Relaxed structures from a DFT study of Ti(NH3)I adsorbed on N/Ti-terminated TiN(100)

They can include metastable forms and reference structures, such as a clean host or a free molecule. Learned potentials proposed many of the starting structures, and made any amorphous part.

A slab (H3IN49Ti49, net moment 1 μB), relaxed in rev-vdW-DF2 with the first 48 atoms held:
102
Lattice="10.7848 0 0 -4.148 9.9552 0 0 0 25" pbc="T T F"
N 0.01 0 6
Ti 2.084 0.415 6
N 4.158 0.83 6
Ti 6.232 1.244 6
N 8.306 1.659 6
Ti -0.405 2.074 6
N 1.669 2.489 6
Ti 3.743 2.904 6
N 5.817 3.318 6
Ti 7.891 3.733 6
N -0.82 4.148 6
Ti 1.254 4.563 6
N 3.328 4.978 6
Ti 5.402 5.392 6
N 7.476 5.807 6
Ti -1.234 6.222 6
N 0.84 6.637 6
Ti 2.914 7.052 6
N 4.988 7.466 6
Ti 7.062 7.881 6
N -1.649 8.296 6
Ti 0.425 8.711 6
N 2.499 9.126 6
Ti 4.573 9.54 6
Ti 0.01 0 8.115
N 2.084 0.415 8.115
Ti 4.158 0.83 8.115
N 6.232 1.244 8.115
Ti 8.306 1.659 8.115
N -0.405 2.074 8.115
Ti 1.669 2.489 8.115
N 3.743 2.904 8.115
Ti 5.817 3.318 8.115
N 7.891 3.733 8.115
Ti -0.82 4.148 8.115
N 1.254 4.563 8.115
Ti 3.328 4.978 8.115
N 5.402 5.392 8.115
Ti 7.476 5.807 8.115
N -1.234 6.222 8.115
Ti 0.84 6.637 8.115
N 2.914 7.052 8.115
Ti 4.988 7.466 8.115
N 7.062 7.881 8.115
Ti -1.649 8.296 8.115
N 0.425 8.711 8.115
Ti 2.499 9.126 8.115
N 4.573 9.54 8.115
N 0.012 -0.001 10.24
Ti 2.092 0.436 10.227
Ti 6.218 1.252 10.217
N 8.312 1.658 10.237
Ti -0.381 2.081 10.228
N 5.815 3.315 10.243
Ti 7.886 3.733 10.21
N -0.817 4.149 10.24
Ti 1.272 4.549 10.231
N 3.326 4.978 10.237
Ti 5.388 5.375 10.247
N 7.475 5.807 10.243
Ti -1.234 6.22 10.21
N 0.837 6.638 10.241
Ti 2.915 7.043 10.214
N 4.989 7.465 10.243
Ti 7.062 7.88 10.212
N -1.65 8.298 10.24
Ti 0.424 8.723 10.218
N 2.5 9.126 10.237
Ti 4.573 9.538 10.209
N 4.159 0.835 10.257
N 1.674 2.493 10.252
Ti 3.736 2.91 10.321
Ti 8.331 1.642 12.226
Ti -0.823 4.162 12.232
Ti 7.483 5.821 12.234
Ti 0.813 6.654 12.232
Ti 5.001 7.481 12.236
Ti -1.662 8.294 12.231
Ti 2.513 9.13 12.228
Ti -4.136 9.941 12.232
Ti 4.179 0.76 12.279
Ti 1.593 2.466 12.319
Ti 5.919 3.298 12.274
Ti 3.277 5.079 12.291
N 2.082 0.401 12.366
N 6.257 1.228 12.366
N -0.425 2.068 12.365
N 3.747 2.918 12.41
N 7.905 3.732 12.393
N 1.229 4.586 12.36
N 5.414 5.404 12.423
N -1.239 6.227 12.381
N 2.907 7.074 12.394
N 7.063 7.88 12.388
N 0.425 8.712 12.39
N 4.578 9.538 12.38
Ti 3.861 3.281 14.276
H 5.46 5.263 14.849
I 1.575 2.366 15.399
N 5.075 4.623 15.56
H 5.864 4.182 16.048
H 4.548 5.182 16.239

A slab (H3IN49Ti49), relaxed in rev-vdW-DF2 with the first 48 atoms held:
102
Lattice="10.7848 0 0 -4.148 9.9552 0 0 0 25" pbc="T T F"
N 0.01 0 6
Ti 2.084 0.415 6
N 4.158 0.83 6
Ti 6.232 1.244 6
N 8.306 1.659 6
Ti -0.405 2.074 6
N 1.669 2.489 6
Ti 3.743 2.904 6
N 5.817 3.318 6
Ti 7.891 3.733 6
N -0.82 4.148 6
Ti 1.254 4.563 6
N 3.328 4.978 6
Ti 5.402 5.392 6
N 7.476 5.807 6
Ti -1.234 6.222 6
N 0.84 6.637 6
Ti 2.914 7.052 6
N 4.988 7.466 6
Ti 7.062 7.881 6
N -1.649 8.296 6
Ti 0.425 8.711 6
N 2.499 9.126 6
Ti 4.573 9.54 6
Ti 0.01 0 8.115
N 2.084 0.415 8.115
Ti 4.158 0.83 8.115
N 6.232 1.244 8.115
Ti 8.306 1.659 8.115
N -0.405 2.074 8.115
Ti 1.669 2.489 8.115
N 3.743 2.904 8.115
Ti 5.817 3.318 8.115
N 7.891 3.733 8.115
Ti -0.82 4.148 8.115
N 1.254 4.563 8.115
Ti 3.328 4.978 8.115
N 5.402 5.392 8.115
Ti 7.476 5.807 8.115
N -1.234 6.222 8.115
Ti 0.84 6.637 8.115
N 2.914 7.052 8.115
Ti 4.988 7.466 8.115
N 7.062 7.881 8.115
Ti -1.649 8.296 8.115
N 0.425 8.711 8.115
Ti 2.499 9.126 8.115
N 4.573 9.54 8.115
Ti 2.083 0.414 10.223
N 4.153 0.841 10.238
Ti 6.225 1.255 10.206
N 8.3 1.654 10.234
Ti -0.404 2.074 10.208
Ti 3.724 2.929 10.234
N 5.806 3.322 10.241
Ti 7.885 3.734 10.21
N -0.824 4.14 10.225
Ti 5.389 5.388 10.234
N 0.846 6.645 10.207
Ti 2.917 7.037 10.212
N 4.996 7.465 10.242
Ti 7.081 7.867 10.225
Ti 0.421 8.714 10.205
N 2.502 9.133 10.233
Ti 4.576 9.538 10.206
N -4.135 9.946 10.238
N 1.663 2.492 10.258
Ti 1.24 4.581 10.304
N 3.321 4.983 10.267
N 7.482 5.803 10.261
Ti -1.202 6.203 10.299
N -1.643 8.29 10.256
Ti 4.163 0.843 12.23
Ti 8.28 1.623 12.225
Ti 5.806 3.312 12.236
Ti 0.914 6.809 12.233
Ti 4.992 7.474 12.236
Ti 2.525 9.168 12.222
Ti 6.636 9.94 12.229
Ti 1.67 2.441 12.262
Ti -0.927 4.014 12.259
Ti 3.35 4.991 12.329
Ti 7.455 5.8 12.259
Ti -1.653 8.319 12.254
N 2.081 0.411 12.391
N 6.222 1.252 12.381
N -0.424 2.027 12.361
N 3.722 2.909 12.377
N 7.855 3.706 12.387
N 1.191 4.596 12.4
N 5.406 5.396 12.392
N 2.941 7.096 12.352
N 7.079 7.868 12.403
N 0.434 8.767 12.385
N 4.577 9.537 12.381
N -1.159 6.176 12.534
Ti 0.317 5.285 14.096
I 2.695 4.745 15.444
H -0.831 7.222 15.645
H -1.875 5.936 15.684
N -0.885 6.201 15.752
H -0.561 5.972 16.697

A slab (H3IN49Ti49, net moment 1.1 μB), relaxed in rev-vdW-DF2 with the first 48 atoms held:
102
Lattice="10.7848 0 0 -4.148 9.9552 0 0 0 25" pbc="T T F"
N 0.01 0 6
Ti 2.084 0.415 6
N 4.158 0.83 6
Ti 6.232 1.244 6
N 8.306 1.659 6
Ti -0.405 2.074 6
N 1.669 2.489 6
Ti 3.743 2.904 6
N 5.817 3.318 6
Ti 7.891 3.733 6
N -0.82 4.148 6
Ti 1.254 4.563 6
N 3.328 4.978 6
Ti 5.402 5.392 6
N 7.476 5.807 6
Ti -1.234 6.222 6
N 0.84 6.637 6
Ti 2.914 7.052 6
N 4.988 7.466 6
Ti 7.062 7.881 6
N -1.649 8.296 6
Ti 0.425 8.711 6
N 2.499 9.126 6
Ti 4.573 9.54 6
Ti 0.01 0 8.115
N 2.084 0.415 8.115
Ti 4.158 0.83 8.115
N 6.232 1.244 8.115
Ti 8.306 1.659 8.115
N -0.405 2.074 8.115
Ti 1.669 2.489 8.115
N 3.743 2.904 8.115
Ti 5.817 3.318 8.115
N 7.891 3.733 8.115
Ti -0.82 4.148 8.115
N 1.254 4.563 8.115
Ti 3.328 4.978 8.115
N 5.402 5.392 8.115
Ti 7.476 5.807 8.115
N -1.234 6.222 8.115
Ti 0.84 6.637 8.115
N 2.914 7.052 8.115
Ti 4.988 7.466 8.115
N 7.062 7.881 8.115
Ti -1.649 8.296 8.115
N 0.425 8.711 8.115
Ti 2.499 9.126 8.115
N 4.573 9.54 8.115
Ti 2.082 0.405 10.216
N 4.158 0.832 10.239
Ti 6.232 1.246 10.208
N 8.305 1.656 10.236
Ti -0.407 2.079 10.219
N 1.668 2.493 10.242
Ti 3.739 2.91 10.211
N 5.813 3.316 10.236
Ti 7.892 3.74 10.218
Ti 1.239 4.583 10.232
N 3.325 4.978 10.241
Ti 5.404 5.392 10.212
N 7.479 5.808 10.243
Ti 2.891 7.044 10.228
N 4.988 7.467 10.243
Ti 7.09 7.872 10.247
N -1.647 8.296 10.237
Ti 0.412 8.692 10.228
N 2.499 9.126 10.239
Ti 4.58 9.539 10.21
N -4.138 9.953 10.244
N -0.822 4.151 10.257
Ti -1.23 6.233 10.322
N 0.834 6.637 10.252
Ti 10.779 0.01 12.237
Ti 4.175 0.85 12.23
Ti 8.289 1.65 12.228
Ti 1.68 2.493 12.233
Ti 5.807 3.297 12.229
Ti 3.334 4.965 12.234
Ti 4.972 7.476 12.23
Ti 2.498 9.14 12.231
Ti -0.817 4.072 12.278
Ti 7.389 5.75 12.273
Ti 0.918 6.648 12.319
Ti -1.641 8.407 12.29
N 2.083 0.438 12.395
N 6.231 1.244 12.383
N -0.409 2.07 12.391
N 3.739 2.905 12.382
N 7.874 3.705 12.365
N 1.257 4.552 12.366
N 5.391 5.383 12.394
N -1.244 6.232 12.411
N 2.938 7.059 12.366
N 7.048 7.886 12.419
N 0.443 8.742 12.359
N 4.572 9.54 12.384
Ti -1.487 6.522 14.277
H 7.061 7.747 14.831
I 0.978 6.552 15.4
N 7.655 7.302 15.549
H 7.088 6.595 16.032
H -2.863 8.021 16.23

A slab (H3IN49Ti49, net moment 1 μB), relaxed in rev-vdW-DF2 with the first 48 atoms held:
102
Lattice="10.7848 0 0 -4.148 9.9552 0 0 0 25" pbc="T T F"
N 0.01 0 6
Ti 2.084 0.415 6
N 4.158 0.83 6
Ti 6.232 1.244 6
N 8.306 1.659 6
Ti -0.405 2.074 6
N 1.669 2.489 6
Ti 3.743 2.904 6
N 5.817 3.318 6
Ti 7.891 3.733 6
N -0.82 4.148 6
Ti 1.254 4.563 6
N 3.328 4.978 6
Ti 5.402 5.392 6
N 7.476 5.807 6
Ti -1.234 6.222 6
N 0.84 6.637 6
Ti 2.914 7.052 6
N 4.988 7.466 6
Ti 7.062 7.881 6
N -1.649 8.296 6
Ti 0.425 8.711 6
N 2.499 9.126 6
Ti 4.573 9.54 6
Ti 0.01 0 8.115
N 2.084 0.415 8.115
Ti 4.158 0.83 8.115
N 6.232 1.244 8.115
Ti 8.306 1.659 8.115
N -0.405 2.074 8.115
Ti 1.669 2.489 8.115
N 3.743 2.904 8.115
Ti 5.817 3.318 8.115
N 7.891 3.733 8.115
Ti -0.82 4.148 8.115
N 1.254 4.563 8.115
Ti 3.328 4.978 8.115
N 5.402 5.392 8.115
Ti 7.476 5.807 8.115
N -1.234 6.222 8.115
Ti 0.84 6.637 8.115
N 2.914 7.052 8.115
Ti 4.988 7.466 8.115
N 7.062 7.881 8.115
Ti -1.649 8.296 8.115
N 0.425 8.711 8.115
Ti 2.499 9.126 8.115
N 4.573 9.54 8.115
Ti 2.082 0.415 10.212
N 4.157 0.831 10.24
Ti 6.229 1.269 10.228
N 8.306 1.662 10.24
Ti -0.407 2.074 10.21
N 1.672 2.489 10.24
Ti 3.759 2.92 10.227
Ti 7.872 3.744 10.231
N -0.817 4.146 10.241
Ti 1.266 4.566 10.218
N 7.477 5.805 10.237
Ti -1.243 6.221 10.215
N 0.84 6.638 10.237
Ti 2.926 7.041 10.216
N 4.985 7.463 10.243
Ti 7.051 7.861 10.247
N -1.651 8.296 10.243
Ti 0.423 8.71 10.209
N 2.495 9.131 10.237
Ti 4.574 9.536 10.21
N -4.138 9.954 10.243
N 5.819 3.324 10.252
N 3.333 4.981 10.257
Ti 5.411 5.388 10.321
Ti 0.02 0.012 12.234
Ti 4.144 0.826 12.232
Ti 8.32 1.662 12.232
Ti 1.672 2.476 12.231
Ti -0.794 4.13 12.232
Ti 0.838 6.652 12.228
Ti -1.641 8.314 12.236
Ti 2.473 9.143 12.226
Ti 5.825 3.24 12.319
Ti 3.256 4.97 12.28
Ti 7.59 5.799 12.291
Ti 4.929 7.553 12.273
N 2.083 0.416 12.388
N 6.234 1.224 12.365
N -0.399 2.072 12.381
N 3.731 2.897 12.367
N 7.923 3.719 12.36
N 1.256 4.563 12.39
N 5.414 5.402 12.41
N -1.212 6.225 12.394
N 2.889 7.069 12.365
N 7.067 7.896 12.423
N 0.42 8.715 12.38
N 4.566 9.553 12.393
Ti 5.704 5.648 14.276
H 6.915 7.886 14.847
I 5.745 3.185 15.397
N 6.459 7.294 15.559
H 5.74 7.859 16.026
H 7.165 7.031 16.255
